Relaxed surfaces of YIr (Pm-3m)

Miller indices refer to the conventional cell with roughly a = 3.4 Å. A slab's termination, or an adsorbate's site, needn't be the most stable one. Unless it was free, the lattice is the bulk crystal's, which may come from another functional.

A (320) slab (24 Ir and 24 Y atoms), relaxed in r2SCAN:
48
Lattice="6.8645 0 0 0 12.3252 0 0 0 26.6183" pbc="T T F"
Ir 1.716 10.522 7.919
Y 0.034 0.304 8.131
Y 3.398 0.304 8.131
Ir 5.148 2.446 8.842
Ir 1.716 2.447 8.858
Y 3.438 4.777 8.999
Y 6.859 4.777 8.999
Ir 1.716 6.953 9.748
Ir 5.148 6.967 9.749
Y 3.437 9.341 9.764
Y 6.859 9.341 9.764
Ir 5.148 11.808 10.33
Ir 1.716 11.844 10.418
Y 3.44 1.908 11.039
Y 6.857 1.908 11.039
Ir 1.716 4.259 11.435
Ir 5.148 4.257 11.447
Y 0 6.575 11.947
Y 3.432 6.575 11.947
Ir 1.716 9.002 12.205
Ir 5.148 8.993 12.219
Y 3.438 11.28 12.725
Y 6.859 11.28 12.725
Ir 1.716 1.345 13.289
Ir 5.148 1.372 13.329
Y 0.006 3.763 13.894
Y 3.426 3.763 13.894
Ir 1.716 6.049 14.4
Ir 5.148 6.04 14.413
Y 0 8.467 14.672
Y 3.433 8.467 14.672
Ir 1.716 10.785 15.171
Ir 5.148 10.783 15.183
Y 0.007 0.809 15.58
Y 3.425 0.809 15.58
Ir 5.148 3.198 16.2
Ir 1.716 3.235 16.289
Y 0.005 5.701 16.855
Y 3.427 5.701 16.855
Ir 1.716 8.075 16.869
Ir 5.148 8.089 16.871
Y 0.005 10.265 17.619
Y 3.427 10.265 17.619
Ir 1.716 0.272 17.777
Ir 5.148 0.27 17.76
Y 3.466 2.413 18.488
Y 6.83 2.413 18.488
Ir 5.148 4.52 18.699

A (311) slab (20 Ir and 20 Y atoms, net moment 1.8 μB), relaxed in r2SCAN:
40
Lattice="8.3336 0 0 2.6791 9.2645 0 0 0 25.636" pbc="T T F"
Y 3.233 9.117 7.785
Ir 5.79 8.315 8.531
Ir 4.49 3.7 8.6
Y 8.392 7.416 8.693
Y 7.165 3.047 8.754
Ir 2.729 6.959 9.346
Ir 1.318 1.91 9.361
Y 4.259 1.241 9.615
Y 5.481 5.918 9.713
Ir 7.056 0.412 10.089
Ir 8.194 5.105 10.369
Y 2.644 4.234 10.565
Y 4.174 8.854 10.884
Ir 5.6 3.367 11.268
Ir 6.958 7.996 11.27
Y 9.67 7.187 11.783
Y 8.371 2.534 11.874
Ir 2.842 1.731 12.299
Ir 4.12 6.282 12.268
Y 5.61 0.862 12.75
Y 6.89 5.496 12.886
Ir 9.658 4.626 13.337
Ir 0.047 0.075 13.368
Y 4.129 3.824 13.762
Y 5.509 8.435 13.853
Ir 6.9 2.991 14.368
Ir 8.222 7.627 14.366
Y 2.672 6.769 14.752
Y 1.523 2.124 15.071
Ir 4.306 1.253 15.267
Ir 5.444 5.946 15.547
Y 7.02 0.44 15.923
Y 8.242 5.117 16.021
Ir 2.849 4.447 16.275
Ir 4.117 8.663 16.29
Y 5.335 3.31 16.882
Y 6.787 8.206 16.943
Ir 8.011 2.658 17.036
Ir 9.389 7.308 17.105
Y 3.613 6.505 17.851

A (320) slab (12 Ir and 12 Y atoms, net moment 0.2 μB), relaxed in r2SCAN with the first 10 atoms held:
24
Lattice="3.4323 0 0 0 12.3252 0 0 0 26.1467" pbc="T T F"
Ir 1.716 6.087 10.951
Y 0 8.452 11.423
Ir 1.716 10.816 11.894
Y 0 0.856 12.366
Ir 1.716 3.22 12.838
Y 0 5.585 13.309
Ir 1.716 7.949 13.781
Y 0 10.313 14.252
Ir 1.716 0.353 14.724
Y 0 2.717 15.196
Y 0 2.195 7.716
Ir 1.716 4.263 8.369
Y 0 6.619 8.532
Ir 1.716 8.852 9.23
Y 0 11.195 9.45
Ir 1.716 1.295 9.85
Y 0 3.734 10.569
Ir 1.716 5.068 15.67
Y 0 7.538 16.249
Ir 1.716 9.988 16.463
Y 0 12.163 17.169
Ir 1.716 2.119 17.354
Y 0 4.342 18.083
Ir 1.716 6.463 18.141

A (210) slab (16 Ir and 16 Y atoms, net moment 0.1 μB), relaxed in r2SCAN:
32
Lattice="6.8645 0 0 0 7.5939 0 0 0 27.5467" pbc="T T F"
Ir 1.716 4.763 8.026
Y 0.037 2.685 8.46
Y 3.395 2.685 8.46
Ir 1.716 0.703 9.428
Ir 5.148 0.701 9.427
Y 3.447 5.997 9.79
Y 6.85 5.997 9.79
Ir 5.148 3.704 10.614
Ir 1.716 3.68 10.698
Y 3.438 1.415 11.562
Y 6.859 1.415 11.562
Ir 1.716 6.706 12.2
Ir 5.148 6.717 12.228
Y 3.436 4.507 12.95
Y 6.861 4.507 12.95
Ir 1.716 2.211 13.757
Ir 5.148 2.199 13.79
Y 0.004 7.496 14.597
Y 3.428 7.496 14.597
Ir 1.716 5.287 15.319
Ir 5.148 5.298 15.346
Y 0.006 2.995 15.984
Y 3.426 2.995 15.984
Ir 5.148 0.73 16.848
Ir 1.716 0.706 16.933
Y 0.015 6.007 17.757
Y 3.417 6.007 17.757
Ir 1.716 3.709 18.12
Ir 5.148 3.707 18.119
Y 3.469 1.725 19.087
Y 6.827 1.725 19.087
Ir 5.148 7.241 19.52
